Relaxed crystal structures

LaO(NO3) (Pmmn), relaxed in r2SCAN+D4:
{"group": "Pmmn", "origin": 2, "cell": {"a": 4.02, "b": 4.759, "c": 8.019}, "sites": [["La", "2a", 0.25, 0.25, 0.131], ["O", "2b", 0.25, 0.75, 0.0281], ["N", "2a", 0.25, 0.25, 0.6303], ["O", "2a", 0.25, 0.25, 0.478], ["O", "4e", 0.25, 0.4763, 0.7114]]}

La2AlO3N (I4mm), relaxed in r2SCAN+D4:
{"group": "I4mm", "cell": {"a": 3.765, "c": 12.714}, "sites": [["La", "2a", 0, 0, 0.352], ["La", "2a", 0, 0, 0.6399], ["Al", "2a", 0, 0, 0.0021], ["N", "2a", 0, 0, 0.1632], ["O", "2a", 0, 0, 0.8336], ["O", "4b", 0.5, 0, -0.0083]]}

LaMoN3 (R3c), relaxed in r2SCAN+D4:
{"group": "R3c", "cell": {"a": 5.678, "c": 13.962}, "sites": [["La", "6a", 0, 0, 0.264], ["Mo", "6a", 0, 0, 0.0171], ["N", "18b", 0.5525, -0.0013, 0.2418]]}

LaMoN3 (P4mm), relaxed in r2SCAN+D4:
{"group": "P4mm", "cell": {"a": 3.879, "c": 4.476}, "sites": [["La", "1a", 0, 0, 0.647], ["Mo", "1b", 0.5, 0.5, 0.1071], ["N", "1b", 0.5, 0.5, 0.5003], ["N", "2c", 0.5, 0, -0.0008]]}

LaMoN3 (Cmc21), relaxed in r2SCAN+D4:
{"group": "Cmc2_1", "cell": {"a": 5.515, "b": 5.5, "c": 8.883}, "sites": [["La", "4a", 0, 0.5146, 0.32], ["Mo", "4a", 0, 0.0119, 0.0518], ["N", "4a", 0, 0.0063, 0.2507], ["N", "8b", 0.2542, 0.2305, -0.0012]]}

LaAcMo2N6 (Pm), relaxed in r2SCAN+D4:
{"group": "Pm", "cell": {"a": 5.775, "b": 5.702, "c": 4.043, "beta": 89.11}, "sites": [["La", "1a", 0.012, 0, 0.655], ["Ac", "1b", 0.4983, 0.5, 0.6432], ["Mo", "1a", 0.5125, 0, 0.1535], ["Mo", "1b", 0.0089, 0.5, 0.1577], ["N", "1a", 0.4517, 0, 0.6056], ["N", "1b", -0.0397, 0.5, 0.6075], ["N", "2c", 0.2061, 0.2478, 0.1039], ["N", "2c", 0.7099, 0.2497, 0.1053]]}

LaAcMo2N6 (Pmc21), relaxed in r2SCAN+D4:
{"group": "Pmc2_1", "cell": {"a": 5.638, "b": 5.698, "c": 8.288}, "sites": [["La", "2a", 0, 0.5085, 0.326], ["Ac", "2b", 0.5, 0.0118, 0.3244], ["Mo", "2a", 0, 0.0221, 0.0814], ["Mo", "2b", 0.5, 0.5265, 0.0761], ["N", "2a", 0, -0.053, 0.2945], ["N", "2b", 0.5, 0.5467, 0.2928], ["N", "4c", 0.2526, 0.2312, 0.0701], ["N", "4c", 0.2471, 0.7271, 0.0204]]}

LaAcMo2N6 (Cm), relaxed in r2SCAN+D4:
{"group": "Cm", "cell": {"a": 5.599, "b": 5.6, "c": 8.593, "beta": 89.9}, "sites": [["La", "2a", 0.5146, 0, 0.317], ["Ac", "2a", 0.4871, 0, 0.8142], ["Mo", "2a", 0.0173, 0, 0.0639], ["Mo", "2a", 0.9817, 0, 0.5526], ["N", "2a", 0.0033, 0, 0.2701], ["N", "2a", 0.9975, 0, 0.7607], ["N", "4b", 0.229, 0.254, 0.0192], ["N", "4b", 0.7701, 0.2536, 0.5092]]}

LaAcMo2N6 (R3), relaxed in r2SCAN+D4:
{"group": "R3", "cell": {"a": 5.715, "c": 14.117}, "sites": [["La", "3a", 0, 0, 0.268], ["Ac", "3a", 0, 0, 0.764], ["Mo", "3a", 0, 0, 0.02], ["Mo", "3a", 0, 0, 0.5204], ["N", "9b", 0.5463, -0.0033, 0.245], ["N", "9b", 0.0005, 0.4653, 0.7439]]}

LaVON2 (Pma2), relaxed in r2SCAN+D4:
{"group": "Pma2", "cell": {"a": 5.371, "b": 5.387, "c": 4.22}, "sites": [["La", "2c", 0.25, 0.7468, 0.622], ["V", "2c", 0.25, 0.232, 0.1114], ["N", "2c", 0.25, 0.2559, 0.5082], ["N", "2a", 0, 0, 0.0303], ["O", "2b", 0, 0.5, 0.005]]}

LaVON2 (Pc), relaxed in r2SCAN+D4:
{"group": "Pc", "cell": {"a": 4.052, "b": 5.429, "c": 5.46, "beta": 88.48}, "sites": [["La", "2a", 0.622, 0.7458, 0.258], ["V", "2a", 0.1487, 0.2339, 0.2675], ["N", "2a", 0.5707, 0.2586, 0.2382], ["N", "2a", 0.0885, -0.0252, 0.0103], ["O", "2a", 0.0784, 0.4646, -0.0663]]}

LaTaON2 (Ima2), relaxed in r2SCAN+D4:
{"group": "Ima2", "cell": {"a": 5.676, "b": 5.736, "c": 8.144}, "sites": [["La", "4b", 0.25, 0.7542, 0.25], ["Ta", "4b", 0.25, 0.2366, 0.0029], ["N", "4b", 0.25, 0.3283, 0.2337], ["N", "4a", 0, 0, 0.0249], ["O", "4a", 0, 0.5, 0.9387]]}

LaAcMo2N6 (Pc), relaxed in r2SCAN+D4:
{"group": "Pc", "cell": {"a": 5.756, "b": 5.724, "c": 8.075, "beta": 90.47}, "sites": [["La", "2a", 0, 0.0024, 0], ["Ac", "2a", 0.4902, 0.4995, 0.5054], ["Mo", "2a", 0.5052, -0.0007, 0.2496], ["Mo", "2a", 1.0022, 0.4986, 0.248], ["N", "2a", 0.1813, 0.2331, 0.751], ["N", "2a", 0.2169, 0.2675, 0.2944], ["N", "2a", 0.448, 0.0382, 0.0247], ["N", "2a", 0.6859, 0.2652, 0.7534], ["N", "2a", 0.7218, 0.2285, 0.2941], ["N", "2a", 0.9549, 0.4531, 0.024]]}

LaAcMo2N6 (R3), relaxed in r2SCAN:
{"group": "R3", "cell": {"a": 5.734, "c": 14.201}, "sites": [["La", "3a", 0, 0, 0.2685], ["Ac", "3a", 0, 0, 0.7643], ["Mo", "3a", 0, 0, 0.0202], ["Mo", "3a", 0, 0, 0.5207], ["N", "9b", 0.5456, -0.0038, 0.2446], ["N", "9b", 0.0011, 0.4654, 0.7434]]}
